Relaxed structures: P63/mmc CrSb(10-10) on P-4m2 Si3Ge(210) [diamond structure (310)]

2 cells of CrSb(10-10) on 1 of Si3Ge(210), with [0001] along [001]; the film is strained by +3.9% and −0.1% in the plane and −2.1% along its normal. The learned potential PET-MAD placed the film on the substrate, for up to three pairs of terminations. DFT then relaxed up to 6 Å on each side of the interface, with the rest of the substrate held and the rest of the film rigid, and the same atoms of each slab alone.

The strained slab of P63/mmc CrSb(10-10) alone (16 Cr and 16 Sb atoms), relaxed in r2SCAN+rVV10:
32
Lattice="5.496 0 0 0 8.6493 0 0 0 26.88" pbc="T T F"
Sb 2.83 1.673 7.068
Sb 2.83 5.997 7.068
Cr 1.479 3.835 8.146
Cr 4.182 3.835 8.146
Cr 1.479 8.159 8.146
Cr 4.182 8.159 8.146
Sb 0.083 1.673 9.191
Sb 0.083 5.997 9.191
Sb 2.83 3.835 10.557
Sb 2.83 8.16 10.557
Cr 1.439 1.673 11.661
Cr 4.221 1.673 11.661
Cr 1.439 5.997 11.661
Cr 4.221 5.997 11.661
Sb 0.082 3.835 12.852
Sb 0.082 8.16 12.852
Sb 2.83 1.673 14.028
Sb 2.83 5.997 14.028
Cr 1.456 3.835 15.204
Cr 4.204 3.835 15.204
Cr 1.456 8.16 15.204
Cr 4.204 8.16 15.204
Sb 0.082 1.673 16.379
Sb 0.082 5.997 16.379
Sb 2.83 3.835 17.555
Sb 2.83 8.16 17.555
Cr 1.456 1.673 18.731
Cr 4.204 1.673 18.731
Cr 1.456 5.997 18.731
Cr 4.204 5.997 18.731
Sb 0.082 3.835 19.907
Sb 0.082 8.16 19.907
